Relaxed structures from a DFT study of interstitial La at the 30° Shockley partial in Si (Fd-3m)

They can include metastable forms and reference structures, such as a clean host or a free molecule. Learned potentials proposed many of the starting structures, and made any amorphous part.

The defect in the perfect supercell (LaSi576, charge -1), relaxed in r2SCAN:
577
Lattice="20.0042 -18.8602 0 20.0042 18.8602 0 0 0 15.3993" pbc="T T T"
Si 20.002 -16.501 0
Si 22.225 -15.718 0
Si 22.227 -13.359 0
Si 15.563 -13.342 -0.001
Si 17.787 -12.563 -0.001
Si 24.449 -12.577 0
Si 11.112 -10.207 -0.001
Si 17.786 -10.208 -0.001
Si 24.449 -10.216 0.002
Si 13.336 -9.425 -0.001
Si 20.01 -9.426 -0.001
Si 13.337 -7.069 -0.001
Si 26.676 -7.076 0.006
Si 8.887 -6.285 -0.001
Si 15.561 -6.287 -0.001
Si 28.901 -6.289 0.001
Si 8.887 -3.929 -0.001
Si 15.561 -3.931 -0.001
Si 22.233 -3.928 -0.001
Si 11.111 -3.147 -0.001
Si 17.785 -3.148 -0.001
Si 24.455 -3.142 0
Si 4.438 -0.79 -0.002
Si 11.112 -0.791 -0.001
Si 17.785 -0.792 -0.001
Si 24.453 -0.784 -0.001
Si 31.105 -0.681 0.017
Si -0.003 -0.001 0.001
Si 6.662 -0.009 -0.001
Si 13.336 -0.009 -0.001
Si 20.007 -0.003 -0.001
Si 26.673 0.007 0.002
Si 33.345 0.053 0.008
Si 6.661 2.346 -0.001
Si 13.336 2.346 0
Si 20.005 2.355 -0.001
Si 26.673 2.365 0
Si 33.346 2.398 0.01
Si 8.885 3.125 0
Si 15.562 3.123 0.002
Si 22.227 3.143 -0.001
Si 28.889 3.169 0.007
Si 35.572 3.166 -0.001
Si 8.88 5.477 0
Si 15.564 5.475 0.007
Si 22.225 5.501 -0.001
Si 28.89 5.52 0.002
Si 11.106 6.244 0.011
Si 17.779 6.279 0
Si 24.447 6.289 -0.001
Si 31.116 6.298 -0.001
Si 11.108 8.59 0.01
Si 17.778 8.637 0.001
Si 24.445 8.647 -0.001
Si 13.348 9.323 0.02
Si 19.998 9.428 -0.001
Si 26.667 9.436 -0.001
Si 26.667 11.792 -0.001
Si 17.774 15.72 0.003
Si 31.062 -3.03 0.083
Si 13.387 11.67 0.082
Si 18.892 -15.714 1.924
Si 18.893 -13.356 1.924
Si 25.56 -13.363 1.925
Si 14.447 -12.563 1.925
Si 21.115 -12.573 1.925
Si 14.448 -10.208 1.925
Si 21.115 -10.215 1.926
Si 27.782 -10.223 1.923
Si 9.999 -9.424 1.924
Si 16.672 -9.426 1.924
Si 23.337 -9.431 1.926
Si 10 -7.068 1.923
Si 16.674 -7.071 1.924
Si 23.338 -7.072 1.927
Si 30.008 -7.086 1.923
Si 12.224 -6.286 1.924
Si 18.898 -6.288 1.923
Si 25.558 -6.287 1.928
Si 32.227 -6.292 1.912
Si 5.55 -3.928 1.923
Si 12.225 -3.93 1.924
Si 18.898 -3.933 1.924
Si 25.558 -3.928 1.929
Si 32.23 -3.927 1.911
Si 7.774 -3.146 1.923
Si 14.448 -3.148 1.924
Si 21.12 -3.145 1.925
Si 27.78 -3.139 1.923
Si 34.448 -3.131 1.92
Si 1.11 -0.786 1.925
Si 7.776 -0.79 1.924
Si 14.449 -0.792 1.924
Si 21.118 -0.788 1.924
Si 27.784 -0.777 1.928
Si 34.448 -0.767 1.922
Si 3.332 -0.001 1.925
Si 9.999 -0.008 1.925
Si 16.673 -0.011 1.925
Si 23.34 0 1.925
Si 36.673 0.006 1.922
Si 10.001 2.347 1.926
Si 16.674 2.344 1.927
Si 3.332 2.356 1.925
Si 23.339 2.358 1.924
Si 29.993 2.404 1.943
Si 36.673 2.364 1.923
Si 5.555 3.139 1.924
Si 12.227 3.124 1.929
Si 18.893 3.139 1.924
Si 25.56 3.148 1.925
Si 32.223 3.167 1.932
Si 12.229 5.476 1.933
Si 18.892 5.497 1.925
Si 25.559 5.505 1.924
Si 32.226 5.52 1.928
Si 14.459 6.24 1.943
Si 7.778 6.279 1.924
Si 21.113 6.286 1.924
Si 27.778 6.3 1.927
Si 21.111 8.644 1.924
Si 27.779 8.655 1.925
Si 10.003 9.41 1.923
Si 16.668 9.421 1.927
Si 23.333 9.431 1.924
Si 16.668 11.784 1.92
Si 23.331 11.789 1.923
Si 18.892 12.572 1.926
Si 25.553 12.577 1.923
Si 18.892 14.931 1.924
Si 21.113 15.716 1.925
Si 29.985 0.06 1.955
Si 14.467 8.583 1.957
Si 20.002 -16.502 3.849
Si 22.225 -15.717 3.849
Si 15.557 -13.355 3.849
Si 22.227 -13.36 3.849
Si 17.781 -12.571 3.849
Si 24.45 -12.575 3.849
Si 17.781 -10.214 3.849
Si 24.451 -10.217 3.849
Si 13.335 -9.425 3.849
Si 26.674 -9.433 3.848
Si 13.336 -7.069 3.849
Si 26.676 -7.075 3.848
Si 8.887 -6.284 3.848
Si 15.56 -6.288 3.848
Si 28.9 -6.29 3.846
Si 8.888 -3.928 3.848
Si 15.56 -3.933 3.848
Si 28.901 -3.93 3.842
Si 35.556 -3.926 3.844
Si 17.785 -3.152 3.848
Si 4.442 -3.143 3.85
Si 11.112 -3.147 3.849
Si 31.123 -3.14 3.843
Si 4.443 -0.786 3.85
Si 11.113 -0.791 3.85
Si 17.786 -0.797 3.847
Si 31.113 -0.776 3.845
Si 37.781 -0.784 3.847
Si -0.004 0 3.849
Si 6.666 -0.002 3.849
Si 20.005 -0.004 3.848
Si 33.335 0.008 3.849
Si 6.667 2.355 3.849
Si 20.006 2.354 3.848
Si 33.337 2.366 3.848
Si 8.891 3.138 3.849
Si 22.227 3.143 3.848
Si 35.561 3.148 3.848
Si 8.891 5.496 3.849
Si 22.225 5.501 3.848
Si 11.115 6.278 3.849
Si 17.781 6.283 3.85
Si 24.446 6.29 3.848
Si 11.116 8.637 3.849
Si 24.447 8.648 3.848
Si 13.339 9.421 3.847
Si 26.666 9.441 3.847
Si 13.33 11.783 3.844
Si 26.667 11.796 3.847
Si 15.551 12.574 3.841
Si 22.224 14.932 3.85
Si 17.776 15.718 3.846
Si 11.11 -10.205 3.85
Si 20.004 -9.43 3.85
Si 20.006 -7.074 3.851
Si 22.228 -6.288 3.851
Si 22.228 -3.93 3.852
Si 24.449 -3.145 3.853
Si 24.448 -0.786 3.852
Si 13.338 -0.011 3.851
Si 26.67 0.001 3.85
Si 13.339 2.343 3.853
Si 26.671 2.361 3.85
Si 15.566 3.119 3.858
Si 28.885 3.173 3.862
Si 15.567 5.472 3.862
Si 28.886 5.525 3.857
Si 31.113 6.301 3.852
Si 17.782 8.643 3.85
Si 20.003 9.429 3.851
Si 20.001 11.788 3.851
Si 22.223 12.574 3.85
Si 18.89 -15.716 5.774
Si 18.892 -13.358 5.774
Si 25.562 -13.361 5.774
Si 14.446 -12.569 5.774
Si 21.115 -12.574 5.774
Si 14.446 -10.212 5.774
Si 21.117 -10.216 5.774
Si 27.786 -10.218 5.774
Si 9.997 -9.42 5.773
Si 16.669 -9.429 5.774
Si 23.34 -9.431 5.774
Si 9.999 -7.066 5.773
Si 16.67 -7.073 5.774
Si 23.343 -7.073 5.774
Si 30.009 -7.076 5.774
Si 12.224 -6.285 5.774
Si 18.892 -6.289 5.774
Si 25.567 -6.288 5.774
Si 32.229 -6.288 5.773
Si 5.555 -3.927 5.773
Si 12.225 -3.931 5.774
Si 18.893 -3.934 5.774
Si 25.568 -3.931 5.774
Si 32.227 -3.928 5.773
Si 14.449 -3.151 5.774
Si 7.778 -3.143 5.773
Si 21.114 -3.146 5.774
Si 27.792 -3.146 5.774
Si 34.448 -3.14 5.773
Si 1.108 -0.785 5.773
Si 7.779 -0.787 5.774
Si 14.45 -0.797 5.774
Si 21.114 -0.788 5.774
Si 27.786 -0.786 5.774
Si 34.446 -0.782 5.773
Si 3.331 0 5.773
Si 10.002 -0.004 5.774
Si 16.676 -0.02 5.774
Si 23.335 0 5.774
Si 30.008 0.002 5.773
Si 36.67 0.002 5.773
Si 16.68 2.332 5.774
Si 3.333 2.357 5.774
Si 10.003 2.353 5.774
Si 23.336 2.358 5.773
Si 30.004 2.365 5.773
Si 36.671 2.36 5.774
Si 5.556 3.142 5.774
Si 12.226 3.135 5.774
Si 18.895 3.139 5.773
Si 25.558 3.147 5.774
Si 32.226 3.152 5.773
Si 12.226 5.493 5.774
Si 18.895 5.498 5.773
Si 25.557 5.506 5.773
Si 32.226 5.509 5.773
Si 7.781 6.284 5.774
Si 14.448 6.279 5.773
Si 21.116 6.286 5.773
Si 27.772 6.313 5.773
Si 14.443 8.641 5.774
Si 21.117 8.644 5.773
Si 27.775 8.664 5.773
Si 10.006 9.426 5.774
Si 16.666 9.43 5.773
Si 23.338 9.432 5.773
Si 16.66 11.789 5.773
Si 23.338 11.789 5.773
Si 18.885 12.574 5.773
Si 25.558 12.578 5.773
Si 18.886 14.932 5.773
Si 21.11 15.717 5.773
Si 20.002 -16.502 7.698
Si 22.225 -15.717 7.698
Si 15.557 -13.355 7.698
Si 22.227 -13.36 7.698
Si 17.781 -12.571 7.698
Si 24.45 -12.575 7.699
Si 11.11 -10.205 7.696
Si 17.782 -10.214 7.698
Si 24.451 -10.217 7.699
Si 13.335 -9.425 7.698
Si 20.005 -9.43 7.698
Si 26.675 -9.433 7.7
Si 13.336 -7.069 7.699
Si 20.006 -7.074 7.697
Si 26.677 -7.075 7.701
Si 8.888 -6.284 7.699
Si 15.56 -6.288 7.699
Si 22.229 -6.288 7.697
Si 28.901 -6.29 7.703
Si 8.888 -3.928 7.699
Si 15.56 -3.932 7.7
Si 22.229 -3.93 7.696
Si 28.902 -3.93 7.707
Si 35.557 -3.926 7.701
Si 17.785 -3.151 7.701
Si 4.442 -3.143 7.696
Si 11.112 -3.147 7.698
Si 24.451 -3.145 7.696
Si 31.123 -3.14 7.704
Si 4.444 -0.786 7.697
Si 11.113 -0.791 7.698
Si 17.785 -0.797 7.7
Si 24.449 -0.786 7.696
Si 31.113 -0.776 7.701
Si 37.781 -0.783 7.699
Si -0.004 0 7.698
Si 6.666 -0.002 7.698
Si 13.337 -0.011 7.696
Si 20.005 -0.003 7.699
Si 26.67 0.001 7.697
Si 33.336 0.008 7.697
Si 13.339 2.343 7.695
Si 6.668 2.355 7.698
Si 20.006 2.354 7.698
Si 26.671 2.362 7.697
Si 33.337 2.366 7.698
Si 8.891 3.139 7.699
Si 15.566 3.12 7.689
Si 22.227 3.143 7.699
Si 35.561 3.148 7.699
Si 28.885 3.174 7.684
Si 8.892 5.496 7.699
Si 15.567 5.472 7.684
Si 22.225 5.501 7.699
Si 28.886 5.526 7.689
Si 11.116 6.278 7.699
Si 17.782 6.283 7.696
Si 24.446 6.29 7.698
Si 31.113 6.301 7.694
Si 11.117 8.637 7.698
Si 17.782 8.643 7.696
Si 24.446 8.648 7.699
Si 13.339 9.42 7.702
Si 20.004 9.429 7.695
Si 26.666 9.441 7.7
Si 13.33 11.784 7.702
Si 20.002 11.788 7.694
Si 26.667 11.796 7.699
Si 15.552 12.574 7.705
Si 22.224 12.574 7.695
Si 22.225 14.932 7.696
Si 17.776 15.719 7.699
Si 18.892 -15.714 9.623
Si 18.893 -13.356 9.623
Si 25.56 -13.363 9.623
Si 14.448 -12.563 9.622
Si 21.116 -12.573 9.623
Si 14.448 -10.208 9.622
Si 21.116 -10.215 9.622
Si 27.783 -10.223 9.625
Si 9.999 -9.424 9.623
Si 16.672 -9.426 9.623
Si 23.338 -9.431 9.622
Si 10 -7.069 9.623
Si 16.674 -7.071 9.624
Si 23.34 -7.072 9.622
Si 30.009 -7.086 9.626
Si 12.224 -6.286 9.623
Si 18.899 -6.288 9.624
Si 25.56 -6.287 9.622
Si 32.228 -6.292 9.634
Si 5.55 -3.928 9.623
Si 12.224 -3.93 9.624
Si 18.899 -3.933 9.624
Si 25.56 -3.928 9.621
Si 32.232 -3.926 9.635
Si 7.774 -3.146 9.623
Si 14.448 -3.148 9.624
Si 21.121 -3.145 9.624
Si 27.783 -3.14 9.628
Si 34.45 -3.131 9.626
Si 1.11 -0.786 9.621
Si 7.775 -0.79 9.623
Si 14.449 -0.792 9.623
Si 21.118 -0.787 9.623
Si 27.784 -0.777 9.62
Si 34.448 -0.767 9.624
Si 3.332 -0.001 9.621
Si 9.999 -0.008 9.622
Si 16.673 -0.011 9.622
Si 23.34 0 9.623
Si 36.673 0.006 9.625
Si 29.985 0.063 9.59
Si 10.001 2.347 9.622
Si 16.674 2.344 9.62
Si 3.333 2.356 9.623
Si 23.339 2.358 9.623
Si 29.992 2.407 9.603
Si 36.673 2.364 9.624
Si 5.555 3.14 9.623
Si 12.227 3.124 9.619
Si 18.894 3.139 9.623
Si 25.56 3.148 9.622
Si 32.223 3.168 9.615
Si 12.23 5.476 9.615
Si 18.892 5.497 9.622
Si 25.559 5.505 9.622
Si 32.226 5.52 9.619
Si 14.46 6.24 9.604
Si 7.779 6.28 9.624
Si 21.113 6.286 9.623
Si 27.778 6.3 9.62
Si 14.468 8.584 9.592
Si 21.111 8.644 9.622
Si 27.779 8.655 9.622
Si 10.003 9.411 9.625
Si 16.669 9.421 9.619
Si 23.333 9.431 9.623
Si 16.671 11.783 9.625
Si 23.332 11.789 9.623
Si 18.894 12.573 9.619
Si 25.554 12.577 9.624
Si 18.894 14.931 9.62
Si 21.114 15.716 9.62
Si 20.003 -16.501 11.547
Si 22.225 -15.718 11.547
Si 22.227 -13.359 11.547
Si 15.564 -13.341 11.547
Si 17.787 -12.562 11.548
Si 24.449 -12.576 11.547
Si 11.112 -10.207 11.548
Si 17.786 -10.208 11.548
Si 24.45 -10.216 11.546
Si 13.336 -9.425 11.548
Si 20.01 -9.426 11.549
Si 13.337 -7.069 11.548
Si 20.012 -7.07 11.549
Si 26.677 -7.076 11.544
Si 8.887 -6.285 11.548
Si 15.561 -6.287 11.548
Si 22.235 -6.285 11.55
Si 28.903 -6.291 11.55
Si 8.887 -3.929 11.548
Si 15.561 -3.931 11.548
Si 22.234 -3.928 11.549
Si 35.557 -3.926 11.548
Si 4.436 -3.146 11.549
Si 11.111 -3.147 11.548
Si 17.785 -3.148 11.548
Si 24.455 -3.141 11.549
Si 31.062 -3.019 11.459
Si 4.438 -0.79 11.548
Si 11.112 -0.791 11.548
Si 17.785 -0.792 11.548
Si 24.453 -0.784 11.548
Si 37.785 -0.779 11.549
Si 31.104 -0.674 11.528
Si -0.003 -0.001 11.545
Si 6.661 -0.008 11.548
Si 13.336 -0.009 11.548
Si 20.006 -0.003 11.548
Si 26.673 0.007 11.546
Si 33.345 0.055 11.539
Si 6.661 2.346 11.548
Si 13.337 2.346 11.548
Si 20.005 2.355 11.548
Si 26.672 2.365 11.547
Si 33.346 2.4 11.536
Si 8.884 3.125 11.548
Si 15.562 3.124 11.545
Si 22.227 3.143 11.548
Si 28.888 3.169 11.54
Si 35.572 3.167 11.548
Si 8.88 5.477 11.548
Si 15.564 5.476 11.541
Si 22.225 5.501 11.548
Si 28.89 5.521 11.545
Si 11.106 6.245 11.536
Si 17.78 6.279 11.547
Si 24.447 6.289 11.548
Si 31.116 6.298 11.547
Si 11.107 8.59 11.538
Si 17.778 8.637 11.545
Si 24.445 8.647 11.548
Si 13.348 9.324 11.529
Si 19.998 9.428 11.547
Si 26.667 9.436 11.548
Si 13.392 11.671 11.463
Si 19.996 11.786 11.548
Si 26.667 11.792 11.548
Si 22.218 12.572 11.548
Si 22.218 14.929 11.549
Si 17.777 15.72 11.541
Si 26.672 -9.438 11.551
Si 28.9 -3.926 11.555
Si 15.555 12.57 11.551
Si 18.908 -15.691 13.473
Si 25.543 -13.387 13.473
Si 18.905 -13.34 13.473
Si 14.448 -12.563 13.473
Si 21.125 -12.562 13.473
Si 27.745 -10.276 13.475
Si 14.448 -10.208 13.473
Si 21.125 -10.207 13.473
Si 9.999 -9.424 13.473
Si 16.672 -9.426 13.473
Si 23.347 -9.425 13.473
Si 29.9 -7.188 13.477
Si 10 -7.069 13.473
Si 16.674 -7.07 13.473
Si 23.352 -7.068 13.474
Si 12.224 -6.286 13.473
Si 18.898 -6.287 13.473
Si 25.577 -6.284 13.474
La 32.216 -5.109 13.463
Si 5.55 -3.929 13.473
Si 12.224 -3.93 13.473
Si 18.898 -3.931 13.474
Si 25.569 -3.925 13.474
Si 7.774 -3.146 13.473
Si 14.448 -3.148 13.473
Si 21.12 -3.144 13.474
Si 27.788 -3.131 13.475
Si 34.549 -3.037 13.47
Si 32.226 -2.307 13.471
Si 1.101 -0.792 13.473
Si 7.775 -0.79 13.473
Si 14.448 -0.792 13.473
Si 21.119 -0.786 13.473
Si 27.786 -0.767 13.473
Si 34.471 -0.687 13.473
Si 3.323 -0.01 13.473
Si 9.999 -0.008 13.473
Si 16.673 -0.01 13.473
Si 23.341 0 13.473
Si 29.994 0.056 13.474
Si 36.71 0.056 13.472
Si 3.322 2.345 13.473
Si 10 2.347 13.473
Si 16.673 2.345 13.473
Si 23.339 2.358 13.473
Si 29.991 2.401 13.473
Si 36.696 2.401 13.473
Si 5.543 3.122 13.473
Si 12.224 3.129 13.473
Si 18.893 3.139 13.473
Si 25.561 3.148 13.473
Si 32.228 3.16 13.473
Si 12.224 5.484 13.473
Si 18.891 5.496 13.473
Si 25.559 5.505 13.473
Si 32.228 5.514 13.473
Si 7.755 6.241 13.474
Si 14.46 6.243 13.474
Si 21.113 6.285 13.473
Si 27.779 6.299 13.473
Si 14.457 8.589 13.474
Si 21.111 8.643 13.473
Si 27.779 8.654 13.473
Si 9.979 9.326 13.474
Si 16.666 9.411 13.473
Si 23.333 9.43 13.473
Si 12.221 10.949 13.471
Si 16.664 11.775 13.472
Si 23.332 11.788 13.473
Si 18.882 12.569 13.472
Si 25.555 12.575 13.473
Si 18.876 14.929 13.472
Si 21.101 15.712 13.473
Si 26.671 -9.438 15.397
Si 20.012 -7.071 15.398
Si 22.235 -6.285 15.398
Si 28.898 -3.925 15.396
Si 35.553 -3.927 15.396
Si 4.436 -3.146 15.397
Si 37.784 -0.779 15.396
Si 19.996 11.785 15.397
Si 15.551 12.569 15.392
Si 22.218 12.572 15.397
Si 22.218 14.929 15.397
